Relaxed structures: Pm-3m LaZn(110) on F-43m AlP(110)

1 cell of LaZn(110) on 1 of AlP(110), with [001] along [1-10]; the film is strained by +3.4% and +3.4% in the plane and −3.0% along its normal. The learned potential PET-MAD placed the film on the substrate, for up to three pairs of terminations. DFT then relaxed up to 6 Å on each side of the interface, with the rest of the substrate held and the rest of the film rigid, and the same atoms of each slab alone.

The interface (10 Al, 5 La, 10 P and 5 Zn atoms), relaxed in r2SCAN+rVV10:
30
Lattice="3.8633 0 0 0 5.4636 0 0 0 43.2" pbc="T T F"
P 3.858 1.223 6.913
Al 1.927 2.326 7.521
Al 3.863 0.003 8.935
P 1.93 4.099 9.03
P 0 1.342 10.928
Al 1.933 2.717 10.967
Al 0 0 12.875
P 1.932 4.098 12.875
P 0 1.366 14.807
Al 1.932 2.732 14.807
Al 0 0 16.738
P 1.932 4.098 16.738
P 0 1.366 18.67
Al 1.932 2.732 18.67
P 1.931 4.097 20.594
Al 3.863 5.459 20.604
P 3.862 1.365 22.545
Al 1.93 2.725 22.511
Al 3.861 0.086 24.542
P 1.93 4.043 24.462
La 3.862 2.825 26.417
Zn 1.93 0.176 26.546
La 3.861 0.61 28.944
Zn 1.93 3.454 28.887
Zn 1.93 0.369 31.474
La 3.861 3.101 31.474
La 0.004 0.369 33.977
Zn 1.932 3.101 34.072
Zn 1.933 0.356 36.467
La 3.858 3.091 36.498

The strained slab of Pm-3m LaZn(110) alone (5 La and 5 Zn atoms), relaxed in r2SCAN+rVV10:
10
Lattice="3.8633 0 0 0 5.4636 0 0 0 24" pbc="T T F"
Zn 1.928 0.225 6.964
La 3.858 2.957 6.973
La 3.859 0.235 9.437
Zn 1.927 2.969 9.394
Zn 1.926 0.232 12.002
La 3.858 2.964 12.002
La 0.001 0.233 14.505
Zn 1.928 2.964 14.6
Zn 1.929 0.22 16.994
La 3.854 2.954 17.026
